Relaxed crystal structures

Ru2VO6 (C2/m), relaxed in r2SCAN+U:
{"group": "C2/m", "cell": {"a": 4.988, "b": 8.129, "c": 4.429, "beta": 91.21}, "sites": [["Ru", "4g", 0, 0.3448, 0], ["V", "2c", 0, 0, 0.5], ["O", "4i", 0.3217, 0, 0.27], ["O", "8j", 0.1583, 0.1644, 0.7572]]}

Ru2VO6 (P42/mnm), relaxed in r2SCAN+U:
{"group": "P4_2/mnm", "cell": {"a": 4.499, "c": 9.189}, "sites": [["V", "2a", 0, 0, 0], ["Ru", "4e", 0, 0, 0.3316], ["O", "4f", 0.299, 0.299, 0], ["O", "8j", 0.3045, 0.3045, 0.3361]]}

Ru2VO6 (Pnnm), relaxed in r2SCAN+U:
{"group": "Pnnm", "cell": {"a": 13.475, "b": 4.487, "c": 3.078}, "sites": [["V", "2a", 0, 0, 0], ["Ru", "4g", 0.3345, -0.0011, 0], ["O", "4g", 0.0996, 0.2961, 0], ["O", "4g", 0.4358, 0.3045, 0], ["O", "4g", 0.2318, 0.6904, 0]]}

Ru2VO6 (P21/c), relaxed in r2SCAN+U:
{"group": "P2_1/c", "cell": {"a": 18.386, "b": 4.492, "c": 5.427, "beta": 124.28}, "sites": [["V", "4e", 0.0805, 0.9978, 0.0018], ["Ru", "4e", 0.2466, -0.0006, 0.0029], ["Ru", "4e", 0.4156, 0.0001, 0.0008], ["O", "4e", 0.0336, 0.2028, 0.1983], ["O", "4e", 0.1294, 0.7049, 0.2968], ["O", "4e", 0.1954, 0.1932, 0.1992], ["O", "4e", 0.298, 0.694, 0.3056], ["O", "4e", 0.3637, 0.1941, 0.1984], ["O", "4e", 0.467, 0.6946, 0.3039]]}

Ru2VO6 (P21/c), no spin, relaxed in r2SCAN+U:
{"group": "P2_1/c", "cell": {"a": 17.553, "b": 4.56, "c": 5.444, "beta": 123.14}, "sites": [["V", "4e", 0.0851, 1.016, -0.0284], ["Ru", "4e", 0.2413, -0.0083, 0.0319], ["Ru", "4e", 0.4137, -0.0004, 0.0129], ["O", "4e", 0.0313, 0.2013, 0.1959], ["O", "4e", 0.122, 0.7214, 0.2974], ["O", "4e", 0.1895, 0.2089, 0.2265], ["O", "4e", 0.2942, 0.6947, 0.3348], ["O", "4e", 0.3614, 0.1906, 0.2174], ["O", "4e", 0.4661, 0.692, 0.3072]]}

Ru2VO6 (Pc), relaxed in r2SCAN+U:
{"group": "Pc", "cell": {"a": 8.812, "b": 4.566, "c": 5.466, "beta": 123.38}, "sites": [["V", "2a", 0.17, 0.7596, 0.972], ["Ru", "2a", 0.4863, 0.7434, 0.038], ["Ru", "2a", 0.8299, 0.7505, 0.0168], ["O", "2a", 0.0681, 0.9619, 0.2064], ["O", "2a", 0.2483, 0.4751, 0.3077], ["O", "2a", 0.3829, 0.9555, 0.2339], ["O", "2a", 0.5925, 0.4448, 0.3391], ["O", "2a", 0.7264, 0.9398, 0.2222], ["O", "2a", 0.9401, 0.4359, 0.3164]]}

Ru2VO6 (P21), relaxed in r2SCAN+U:
{"group": "P2_1", "cell": {"a": 8.855, "b": 4.58, "c": 5.447, "beta": 123.03}, "sites": [["V", "2a", 0.8462, 0.0096, 0.736], ["Ru", "2a", 0.1622, 0.9936, 0.7686], ["Ru", "2a", 0.5024, 0.0036, 0.746], ["O", "2a", 0.7405, 0.1982, 0.9315], ["O", "2a", 0.0592, 0.2166, 0.9615], ["O", "2a", 0.398, 0.1901, 0.9572], ["O", "2a", 0.9268, 0.7945, 0.5349], ["O", "2a", 0.2663, 0.8012, 0.5713], ["O", "2a", 0.6056, 0.8084, 0.5453]]}

Ru2VO6 (P21/c), relaxed in r2SCAN+U:
{"group": "P2_1/c", "cell": {"a": 17.632, "b": 4.564, "c": 5.466, "beta": 123.39}, "sites": [["V", "4e", 0.2547, 0.0088, 0.94], ["Ru", "4e", 0.0856, 0.0022, 0.9857], ["Ru", "4e", 0.4139, 0.995, 0.0073], ["O", "4e", 0.0338, 0.1921, 0.1929], ["O", "4e", 0.1408, 0.6852, 0.2855], ["O", "4e", 0.205, 0.2109, 0.1751], ["O", "4e", 0.295, 0.7237, 0.278], ["O", "4e", 0.3618, 0.2049, 0.2025], ["O", "4e", 0.4666, 0.6941, 0.3092]]}

Ru2VO6 (P-421m), relaxed in r2SCAN+U:
{"group": "P-42_1m", "cell": {"a": 4.493, "c": 9.196}, "sites": [["Ru", "2c", 0, 0.5, 0.0889], ["Ru", "2c", 0, 0.5, 0.7493], ["V", "2c", 0, 0.5, 0.4222], ["O", "4e", 0.1934, 0.6934, 0.9161], ["O", "4e", 0.1956, 0.6956, 0.2554], ["O", "4e", 0.2035, 0.7035, 0.581]]}

Ru2VO6 (Pc), relaxed in r2SCAN+U:
{"group": "Pc", "cell": {"a": 17.594, "b": 4.57, "c": 5.462, "beta": 123.26}, "sites": [["V", "2a", 0.085, 0.7583, 0.972], ["V", "2a", 0.4125, 0.7613, 0.9991], ["Ru", "2a", 0.2424, 0.7454, 0.037], ["Ru", "2a", 0.5704, 0.743, 0.0628], ["Ru", "2a", 0.7427, 0.7496, 0.0415], ["Ru", "2a", 0.9149, 0.7515, 0.0153], ["O", "2a", 0.0344, 0.9619, 0.2068], ["O", "2a", 0.1241, 0.4769, 0.3068], ["O", "2a", 0.1917, 0.9552, 0.2339], ["O", "2a", 0.2971, 0.4377, 0.3422], ["O", "2a", 0.3614, 0.9589, 0.2309], ["O", "2a", 0.4511, 0.4732, 0.3312], ["O", "2a", 0.5191, 0.9554, 0.2593], ["O", "2a", 0.6229, 0.4445, 0.363], ["O", "2a", 0.6903, 0.9399, 0.2459], ["O", "2a", 0.7958, 0.4425, 0.3352], ["O", "2a", 0.8637, 0.9435, 0.222], ["O", "2a", 0.9698, 0.4367, 0.3158]]}

Ru2VO6 (P21/c), relaxed in r2SCAN+U:
{"group": "P2_1/c", "cell": {"a": 9.181, "b": 4.501, "c": 5.434, "beta": 124.18}, "sites": [["V", "2a", 0, 0, 0], ["Ru", "4e", 0.3308, -0.0011, 0.0021], ["O", "4e", 0.0957, 0.7047, 0.3003], ["O", "4e", 0.2291, 0.1939, 0.1997], ["O", "4e", 0.434, 0.6944, 0.3037]]}

Ru2VO6 (P21/c), relaxed in r2SCAN+U:
{"group": "P2_1/c", "cell": {"a": 29.688, "b": 4.569, "c": 5.452, "beta": 94.76}, "sites": [["Ru", "4e", 0.043, -0.0001, 0.1833], ["Ru", "4e", 0.1288, -0.0008, 0.5507], ["Ru", "4e", 0.2146, 0.505, 0.417], ["Ru", "4e", 0.457, 0.007, 0.8206], ["V", "4e", 0.2949, 0.0103, 0.1659], ["V", "4e", 0.378, 0.505, 0.0419], ["O", "4e", 0.0172, 0.6938, 0.374], ["O", "4e", 0.0688, 0.1937, 0.4919], ["O", "4e", 0.103, 0.6931, 0.7403], ["O", "4e", 0.155, 0.1914, 0.8601], ["O", "4e", 0.1888, 0.6949, 0.1112], ["O", "4e", 0.2405, 0.2021, 0.2169], ["O", "4e", 0.2738, 0.7205, 0.4254], ["O", "4e", 0.3186, 0.207, 0.5034], ["O", "4e", 0.3494, 0.6896, 0.7389], ["O", "4e", 0.3975, 0.2124, 0.8179], ["O", "4e", 0.4314, 0.708, 0.0191], ["O", "4e", 0.4832, 0.193, 0.1251]]}
